Relaxed surfaces of Pd2GaSn3 (Pcca)

Miller indices refer to the conventional cell with roughly a = 6.4 Å, b = 11.6 Å, c = 6.4 Å. A slab's termination, or an adsorbate's site, needn't be the most stable one. Unless it was free, the lattice is the bulk crystal's, which may come from another functional.

A (101) slab (12 Ga, 24 Pd and 36 Sn atoms), relaxed in r2SCAN:
72
Lattice="9.0716 0 0 0 11.9169 0 0 0 27.2494" pbc="T T F"
Sn 1.14 9.097 7.306
Sn 1.121 5.889 7.839
Sn 5.675 5.937 7.782
Sn 0.55 2.834 7.878
Sn 6.245 2.807 7.873
Pd 3.329 7.572 8.124
Pd 8.006 7.614 8.088
Pd 3.36 10.515 8.278
Pd 7.976 10.517 8.273
Sn 5.661 8.981 8.505
Ga 1.123 11.808 8.472
Ga 5.68 11.81 8.457
Sn 3.393 2.801 9.144
Sn 7.926 5.92 10.125
Pd 5.642 4.351 10.222
Sn 3.403 5.888 10.172
Pd 1.156 4.348 10.261
Sn 2.577 9.032 10.331
Sn 8.782 9.037 10.321
Ga 7.916 0.035 10.405
Ga 3.422 0.059 10.439
Pd 1.199 1.476 10.418
Pd 5.618 1.479 10.408
Sn 7.941 2.88 10.756
Sn 5.674 9.101 11.516
Pd 7.943 7.529 12.44
Sn 4.829 2.943 12.534
Sn 1.136 5.963 12.491
Sn 5.674 5.974 12.458
Pd 3.406 7.526 12.467
Pd 7.968 10.452 12.548
Ga 1.147 11.892 12.534
Ga 5.666 11.888 12.545
Sn 1.979 2.937 12.55
Pd 3.389 10.45 12.56
Sn 1.141 9.045 13.484
Sn 7.935 2.872 13.765
Ga 3.41 0.029 14.704
Ga 7.929 0.025 14.715
Pd 1.108 1.465 14.702
Pd 5.687 1.467 14.689
Sn 4.247 8.974 14.715
Sn 7.097 8.98 14.699
Pd 1.133 4.388 14.809
Pd 5.669 4.391 14.783
Sn 3.402 5.943 14.792
Sn 7.94 5.953 14.758
Sn 3.402 2.816 15.734
Sn 1.135 9.037 16.493
Pd 3.458 10.438 16.841
Pd 7.877 10.441 16.831
Ga 1.16 11.882 16.845
Ga 5.654 11.857 16.81
Sn 0.294 2.88 16.929
Sn 6.499 2.885 16.918
Pd 3.434 7.566 17.027
Pd 7.92 7.569 16.988
Sn 1.15 5.997 17.124
Sn 5.672 6.029 17.077
Sn 5.683 9.116 18.106
Sn 3.415 2.936 18.744
Ga 3.396 0.107 18.792
Ga 7.953 0.109 18.778
Pd 1.1 1.4 18.977
Pd 5.716 1.402 18.972
Pd 5.747 4.345 19.125
Pd 1.069 4.303 19.161
Sn 7.955 6.028 19.411
Sn 2.831 9.11 19.377
Sn 8.526 9.083 19.371
Sn 3.401 5.98 19.468
Sn 7.936 2.82 19.943

A (111) slab (12 Ga, 24 Pd and 36 Sn atoms), relaxed in r2SCAN:
72
Lattice="9.0716 0 0 4.5337 12.7509 0 0 0 26.8885" pbc="T T F"
Sn 2.864 0.186 7.224
Sn 8.43 0.208 7.159
Sn 5.653 9.143 8.054
Sn 10.214 9.091 8.072
Sn 10.195 12.287 8.219
Sn 3.405 5.537 8.429
Ga 7.924 2.648 8.531
Ga 3.416 2.647 8.583
Pd 7.99 10.622 8.77
Pd 12.413 10.644 8.751
Pd 5.633 3.943 8.944
Pd 10.257 3.925 8.96
Sn 7.936 5.236 9.683
Pd 5.599 6.8 9.667
Pd 10.26 6.786 9.68
Sn 5.661 11.792 9.702
Pd 3.459 0.551 10.007
Pd 7.877 0.555 9.973
Sn 7.93 8.283 10.123
Sn 3.392 8.338 10.176
Ga 5.688 1.825 10.422
Ga 1.087 1.852 10.433
Sn 1.957 4.713 11.381
Sn 4.835 4.682 11.367
Sn 8.791 11.16 11.376
Sn 11.627 11.179 11.374
Sn 5.664 7.574 12.325
Sn 10.201 7.596 12.361
Ga 3.405 1.194 12.496
Ga 7.905 1.201 12.489
Sn 7.927 4.201 12.519
Sn 5.674 10.821 12.536
Pd 1.146 2.593 12.929
Pd 5.634 2.583 12.938
Pd 7.917 9.034 12.875
Pd 3.412 9.052 12.905
Pd 5.656 5.313 13.984
Pd 10.222 5.331 14.014
Pd 7.922 11.771 13.959
Pd 12.505 11.781 13.95
Ga 1.129 0.42 14.392
Ga 5.7 0.413 14.4
Sn 3.394 3.544 14.353
Sn 10.212 10.163 14.369
Sn 7.938 6.768 14.527
Sn 3.403 6.791 14.564
Sn 6.512 3.185 15.515
Sn 9.348 3.205 15.513
Sn 4.233 9.683 15.522
Sn 7.111 9.652 15.508
Ga 7.98 12.512 16.456
Ga 12.451 12.54 16.467
Sn 5.675 6.026 16.712
Sn 10.21 6.081 16.765
Pd 1.075 1.062 16.882
Pd 5.729 1.059 16.916
Sn 3.406 2.573 17.187
Pd 3.469 7.564 17.221
Pd 7.879 7.578 17.209
Sn 10.203 9.128 17.206
Pd 7.882 10.439 17.929
Pd 12.507 10.422 17.945
Pd 5.726 3.72 18.137
Pd 10.149 3.742 18.119
Ga 5.651 11.717 18.305
Ga 10.215 11.716 18.358
Sn 5.662 8.827 18.459
Sn 7.944 2.077 18.669
Sn 3.415 5.221 18.835
Sn 7.925 5.274 18.817
Sn 1.67 1.428 19.665
Sn 5.175 1.406 19.729

A (120) slab (12 Ga, 24 Pd and 36 Sn atoms), relaxed in r2SCAN:
72
Lattice="6.4161 0 0 0 17.5079 0 0 0 26.2082" pbc="T T F"
Sn 3.466 14.893 7.216
Sn 3.224 1.719 7.431
Sn 6.323 1.663 7.409
Sn 0.329 6.329 7.364
Sn 0.243 14.455 7.62
Pd 1.642 16.906 7.588
Pd 1.503 3.867 7.814
Sn 3.464 5.787 7.863
Pd 4.724 12.426 7.889
Pd 4.842 8.143 8.022
Ga 6.178 10.263 8.062
Ga 3.424 10.219 8.18
Sn 2.363 12.842 9.181
Sn 5.691 4.259 9.348
Sn 6.395 16.931 9.697
Sn 3.226 16.973 9.746
Pd 4.761 14.675 9.784
Pd 4.822 1.677 9.897
Ga 3.109 7.992 9.943
Pd 1.546 10.269 9.883
Pd 1.542 5.949 9.976
Ga 0.06 8.013 9.974
Sn 2.681 3.454 10.181
Sn 5.77 12.135 10.3
Sn 0.587 2.039 11.644
Sn 3.751 10.514 11.628
Pd 1.599 12.339 11.91
Pd 4.826 3.742 11.994
Pd 4.779 7.943 12.036
Sn 3.172 14.602 11.997
Sn 6.414 14.673 12.03
Pd 1.61 16.941 11.991
Ga 3.17 5.797 12.064
Ga 6.4 5.804 12.059
Sn 0.538 9.66 12.374
Sn 3.793 1.197 12.45
Sn 2.623 8.2 13.758
Sn 5.879 17.245 13.834
Ga 0.016 3.593 14.149
Ga 3.246 3.599 14.144
Pd 1.637 1.454 14.173
Pd 1.59 5.655 14.214
Pd 4.806 9.963 14.218
Sn 0.002 12.232 14.178
Sn 3.244 12.302 14.212
Pd 4.817 14.566 14.299
Sn 5.829 7.358 14.564
Sn 2.666 16.391 14.581
Sn 0.646 14.77 15.908
Sn 3.735 5.942 16.027
Ga 6.356 1.383 16.234
Pd 4.875 3.447 16.232
Ga 3.307 1.405 16.265
Pd 1.594 7.719 16.312
Pd 4.87 16.636 16.326
Pd 1.655 12.23 16.424
Sn 3.19 9.931 16.463
Sn 0.022 9.973 16.511
Sn 0.725 5.137 16.86
Sn 4.054 14.062 17.027
Ga 2.992 16.685 18.028
Ga 0.238 16.641 18.147
Pd 1.574 1.253 18.186
Sn 2.952 3.61 18.345
Pd 1.692 14.478 18.32
Pd 4.913 5.529 18.394
Pd 4.774 9.998 18.62
Sn 6.173 12.449 18.588
Sn 6.087 3.068 18.845
Sn 0.093 7.733 18.799
Sn 3.192 7.678 18.777
Sn 2.95 12.012 18.992

A (021) slab (12 Ga, 24 Pd and 36 Sn atoms), relaxed in r2SCAN:
72
Lattice="6.4131 0 0 0 17.5122 0 0 0 26.2153" pbc="T T F"
Sn 5.123 6.144 7.182
Sn 1.636 1.822 7.428
Sn 4.954 1.827 7.42
Sn 4.403 14.679 7.364
Pd 3.329 4.113 7.585
Sn 1.875 6.558 7.631
Sn 1.338 15.23 7.85
Pd 3.32 17.162 7.817
Pd 6.332 8.608 7.885
Pd 6.342 12.901 8.013
Ga 1.32 10.808 8.101
Ga 4.986 10.792 8.141
Sn 3.98 8.17 9.185
Sn 5.557 16.754 9.348
Sn 1.616 4.097 9.679
Sn 4.86 4.06 9.765
Pd 6.371 6.351 9.773
Pd 0.033 1.839 9.897
Pd 3.135 10.76 9.88
Ga 1.676 13.045 9.93
Ga 4.728 13.001 9.995
Pd 3.276 15.077 9.984
Sn 2.161 0.066 10.18
Sn 0.967 8.886 10.295
Sn 4.253 1.479 11.648
Sn 5.365 10.532 11.593
Pd 3.188 8.698 11.922
Pd 3.214 4.095 11.996
Sn 1.596 6.367 12.033
Sn 4.776 6.42 11.994
Pd 0.015 13.088 12.046
Pd 0.022 17.289 11.993
Ga 1.646 15.216 12.057
Ga 4.829 15.244 12.074
Sn 1.051 2.326 12.444
Sn 2.158 11.354 12.391
Sn 5.364 3.808 13.825
Sn 4.257 12.835 13.771
Ga 1.623 17.43 14.141
Pd 3.222 2.073 14.169
Sn 1.57 8.741 14.222
Sn 4.803 8.795 14.182
Pd 0.007 11.066 14.219
Pd 3.229 15.385 14.223
Ga 4.853 17.458 14.158
Pd 6.394 6.464 14.294
Sn 2.159 4.63 14.622
Sn 1.047 13.683 14.568
Sn 4.174 6.275 15.92
Sn 5.368 15.095 16.035
Pd 0.07 0.084 16.231
Ga 1.521 2.161 16.22
Ga 4.882 2.116 16.286
Pd 6.341 4.402 16.335
Pd 3.239 13.322 16.319
Pd 3.165 8.811 16.443
Sn 1.653 11.101 16.45
Sn 4.823 11.064 16.536
Sn 2.351 15.92 16.868
Sn 0.774 6.992 17.03
Ga 1.78 4.369 18.074
Ga 4.527 4.354 18.114
Pd 3.135 2.26 18.202
Pd 3.126 6.553 18.331
Pd 0.113 15.512 18.398
Sn 4.544 17.444 18.366
Sn 5.082 8.603 18.584
Pd 0.123 11.049 18.63
Sn 1.747 13.335 18.795
Sn 4.842 13.34 18.787
Sn 1.196 0.483 18.851
Sn 1.917 9.018 19.033

A (121) slab (12 Ga, 24 Pd and 36 Sn atoms), relaxed in r2SCAN with the first 30 atoms held:
72
Lattice="9.0716 0 0 -0.0042 14.9769 0 0 0 25.1238" pbc="T T F"
Sn 0.318 2.932 10.664
Sn 6.484 2.929 10.668
Ga 7.917 14.3 10.749
Sn 3.404 6.799 10.766
Sn 7.932 6.804 10.76
Ga 3.415 14.28 10.776
Sn 1.134 10.179 11.508
Pd 1.134 0.439 11.62
Pd 5.67 0.439 11.62
Pd 3.399 11.79 11.71
Pd 7.935 11.79 11.71
Sn 3.4 2.051 11.822
Sn 1.13 5.43 12.564
Sn 5.673 5.426 12.57
Ga 1.114 12.927 12.554
Ga 5.684 12.906 12.581
Sn 4.215 9.297 12.666
Sn 7.121 9.3 12.662
Sn 7.941 1.063 13.119
Pd 1.134 2.765 13.39
Pd 5.67 2.765 13.39
Pd 3.401 6.717 13.549
Pd 7.937 6.717 13.549
Sn 1.131 8.419 13.82
Sn 1.95 0.182 14.277
Sn 4.856 0.185 14.274
Sn 3.399 4.056 14.369
Sn 7.942 4.052 14.375
Ga 7.953 11.532 14.385
Ga 3.383 11.553 14.358
Sn 5.62 12.885 7.541
Ga 7.938 1.784 7.737
Ga 3.341 1.78 7.776
Pd 5.656 2.921 8.188
Pd 1.094 3.002 8.162
Sn 7.91 4.692 8.193
Pd 3.389 14.345 8.295
Pd 7.878 14.342 8.282
Ga 1.105 0.398 8.891
Sn 5.677 8.137 8.919
Sn 2.753 11.826 8.932
Sn 8.554 11.833 8.903
Ga 5.641 0.446 8.953
Sn 1.129 8.225 8.987
Sn 3.386 4.023 9.435
Pd 1.066 5.503 9.791
Pd 5.726 5.464 9.778
Pd 3.436 9.397 9.993
Pd 7.903 9.412 9.989
Sn 5.663 11.14 10.034
Pd 1.179 12.696 15.106
Pd 5.607 12.703 15.122
Pd 3.404 9.048 15.284
Pd 7.94 9.053 15.283
Sn 5.672 7.441 15.449
Sn 7.949 14.209 15.624
Ga 5.676 10.28 15.915
Ga 1.15 10.302 16.004
Sn 5.683 2.623 16.211
Sn 1.151 2.722 16.298
Sn 2.752 6.545 16.353
Sn 8.595 6.542 16.362
Pd 1.193 0.022 16.898
Pd 5.633 0.024 16.92
Pd 7.902 3.932 17.023
Pd 3.473 3.962 17.025
Sn 3.397 13.264 17.037
Sn 5.692 5.376 17.72
Sn 6.24 12.369 17.837
Sn 0.609 12.359 17.903
Sn 3.394 1.333 17.982
Sn 7.963 1.267 17.99

A (101) slab with C added as an adsorbate (1 C, 8 Ga, 16 Pd and 24 Sn atoms), relaxed in RPBE with the first 24 atoms held:
49
Lattice="9.2587 0 0 0 12.1795 0 0 0 22.8816" pbc="T T F"
Sn 8.131 2.954 5.996
Sn 3.471 6.126 6.541
Sn 8.093 6.162 6.588
Sn 7.358 9.169 6.737
Sn 4.155 9.266 6.675
Pd 5.839 4.433 6.85
Pd 1.118 4.483 6.858
Pd 1.152 1.49 7.043
Pd 5.825 1.482 7.013
Ga 3.468 0.136 7.149
Ga 8.115 0.218 7.252
Sn 3.475 3.066 7.456
Sn 1.176 9.277 7.822
Sn 1.171 6.189 8.987
Sn 5.749 6.152 8.962
Pd 3.464 7.718 9.04
Sn 0.298 3.028 9.103
Sn 6.643 3.029 9.1
Pd 8.077 7.675 9.109
Pd 8.196 10.622 9.073
Pd 3.431 10.653 9.131
Ga 5.756 12.113 9.091
Ga 1.201 12.103 9.214
Sn 5.791 9.244 9.841
Sn 3.438 2.92 10.479
Ga 8.046 0.023 11.17
Pd 5.769 1.5 11.245
Ga 3.523 0.058 11.28
Pd 1.01 1.58 11.35
Pd 1.282 4.529 11.252
Sn 8.982 9.097 11.256
Sn 2.608 9.167 11.269
Pd 5.812 4.445 11.374
Sn 8.118 5.929 11.427
Sn 3.569 6.062 11.393
Sn 7.875 2.722 12.656
Sn 5.828 9.127 12.887
Ga 1.184 11.944 13.112
Pd 8.186 10.617 13.33
Pd 3.487 10.693 13.353
Ga 5.837 11.974 13.424
Pd 8.18 7.675 13.542
Pd 3.468 7.766 13.516
C 6.177 1.699 13.643
Sn 1.614 3.043 13.748
Sn 4.648 3.214 13.672
Sn 1.209 6.053 13.716
Sn 5.814 6.109 13.863
Sn 1.19 9.228 14.408

A (101) slab (8 Ga, 16 Pd and 24 Sn atoms), relaxed in RPBE with the first 24 atoms held:
48
Lattice="9.2587 0 0 0 12.1795 0 0 0 22.8816" pbc="T T F"
Sn 8.131 2.954 5.996
Sn 3.471 6.126 6.541
Sn 8.093 6.162 6.588
Sn 7.358 9.169 6.737
Sn 4.155 9.266 6.675
Pd 5.839 4.433 6.85
Pd 1.118 4.483 6.858
Pd 1.152 1.49 7.043
Pd 5.825 1.482 7.013
Ga 3.468 0.136 7.149
Ga 8.115 0.218 7.252
Sn 3.475 3.066 7.456
Sn 1.176 9.277 7.822
Sn 1.171 6.189 8.987
Sn 5.749 6.152 8.962
Pd 3.464 7.718 9.04
Sn 0.298 3.028 9.103
Sn 6.643 3.029 9.1
Pd 8.077 7.675 9.109
Pd 8.196 10.622 9.073
Pd 3.431 10.653 9.131
Ga 5.756 12.113 9.091
Ga 1.201 12.103 9.214
Sn 5.791 9.244 9.841
Sn 3.47 2.944 10.519
Ga 8.058 0.083 11.174
Pd 5.809 1.528 11.244
Ga 3.497 0.074 11.298
Pd 1.079 1.561 11.305
Pd 1.184 4.507 11.27
Pd 5.8 4.46 11.345
Sn 2.62 9.153 11.283
Sn 8.963 9.153 11.276
Sn 3.515 6.026 11.422
Sn 8.088 5.985 11.4
Sn 8.08 2.881 12.562
Sn 5.772 9.113 12.918
Ga 1.137 11.964 13.122
Ga 5.802 12.047 13.234
Pd 8.104 10.682 13.345
Pd 3.434 10.693 13.374
Pd 3.41 7.736 13.539
Pd 8.138 7.705 13.522
Sn 1.908 3.015 13.645
Sn 5.114 2.9 13.717
Sn 1.149 6.007 13.783
Sn 5.795 6.042 13.834
Sn 1.132 9.224 14.381

A (101) slab with CH3 added as an adsorbate (1 C, 8 Ga, 3 H, 16 Pd and 24 Sn atoms), relaxed in RPBE with the first 24 atoms held:
52
Lattice="9.2587 0 0 0 12.1795 0 0 0 22.8816" pbc="T T F"
Sn 8.131 2.954 5.996
Sn 3.471 6.126 6.541
Sn 8.093 6.162 6.588
Sn 7.358 9.169 6.737
Sn 4.155 9.266 6.675
Pd 5.839 4.433 6.85
Pd 1.118 4.483 6.858
Pd 1.152 1.49 7.043
Pd 5.825 1.482 7.013
Ga 3.468 0.136 7.149
Ga 8.115 0.218 7.252
Sn 3.475 3.066 7.456
Sn 1.176 9.277 7.822
Sn 1.171 6.189 8.987
Sn 5.749 6.152 8.962
Pd 3.464 7.718 9.04
Sn 0.298 3.028 9.103
Sn 6.643 3.029 9.1
Pd 8.077 7.675 9.109
Pd 8.196 10.622 9.073
Pd 3.431 10.653 9.131
Ga 5.756 12.113 9.091
Ga 1.201 12.103 9.214
Sn 5.791 9.244 9.841
Sn 3.483 2.909 10.521
Ga 8.062 0.062 11.217
Sn 8.991 9.117 11.242
Ga 3.571 0.057 11.342
Pd 1.073 1.569 11.295
Pd 1.176 4.502 11.26
Pd 5.793 4.496 11.272
Sn 2.624 9.129 11.263
Pd 5.858 1.489 11.392
Sn 3.501 6.011 11.419
Sn 8.089 5.983 11.388
Sn 8.061 2.914 12.575
Sn 5.794 9.178 12.854
Ga 1.176 11.955 13.091
Pd 8.19 10.627 13.294
Pd 3.41 10.644 13.354
Pd 3.441 7.736 13.527
Pd 8.151 7.689 13.516
Ga 5.775 12.057 13.455
Sn 4.958 3.086 13.584
Sn 1.792 3.009 13.676
Sn 1.164 6.013 13.771
Sn 5.804 6.106 13.81
Sn 1.157 9.199 14.383
C 5.962 0.182 15.47
H 6.803 0.856 15.679
H 5.038 0.618 15.873
H 6.141 11.391 15.951

A (101) slab with CH3 added as an adsorbate (1 C, 8 Ga, 3 H, 16 Pd and 24 Sn atoms), relaxed in RPBE with the first 24 atoms held:
52
Lattice="9.2587 0 0 0 12.1795 0 0 0 22.8816" pbc="T T F"
Sn 8.131 2.954 5.996
Sn 3.471 6.126 6.541
Sn 8.093 6.162 6.588
Sn 7.358 9.169 6.737
Sn 4.155 9.266 6.675
Pd 5.839 4.433 6.85
Pd 1.118 4.483 6.858
Pd 1.152 1.49 7.043
Pd 5.825 1.482 7.013
Ga 3.468 0.136 7.149
Ga 8.115 0.218 7.252
Sn 3.475 3.066 7.456
Sn 1.176 9.277 7.822
Sn 1.171 6.189 8.987
Sn 5.749 6.152 8.962
Pd 3.464 7.718 9.04
Sn 0.298 3.028 9.103
Sn 6.643 3.029 9.1
Pd 8.077 7.675 9.109
Pd 8.196 10.622 9.073
Pd 3.431 10.653 9.131
Ga 5.756 12.113 9.091
Ga 1.201 12.103 9.214
Sn 5.791 9.244 9.841
Sn 3.479 2.962 10.422
Ga 8.029 0.067 11.174
Pd 5.756 1.541 11.242
Ga 3.504 0.081 11.285
Pd 1.138 1.579 11.346
Pd 1.178 4.502 11.329
Sn 8.948 9.149 11.28
Sn 2.599 9.156 11.272
Pd 5.753 4.454 11.358
Sn 8.068 5.996 11.404
Sn 3.505 6.056 11.399
Sn 8.062 2.869 12.41
Sn 5.771 9.137 12.912
Ga 1.112 11.914 13.057
Pd 8.085 10.682 13.348
Ga 5.786 12.075 13.258
Pd 3.423 10.699 13.353
Pd 8.13 7.707 13.531
Pd 3.415 7.763 13.53
Sn 2.137 2.991 13.59
Sn 5.182 2.918 13.78
Sn 1.182 6.049 13.776
Sn 5.766 6.063 13.816
Sn 1.122 9.229 14.404
C 1.232 2.57 15.601
H 0.15 2.737 15.6
H 1.453 1.527 15.861
H 1.717 3.243 16.319
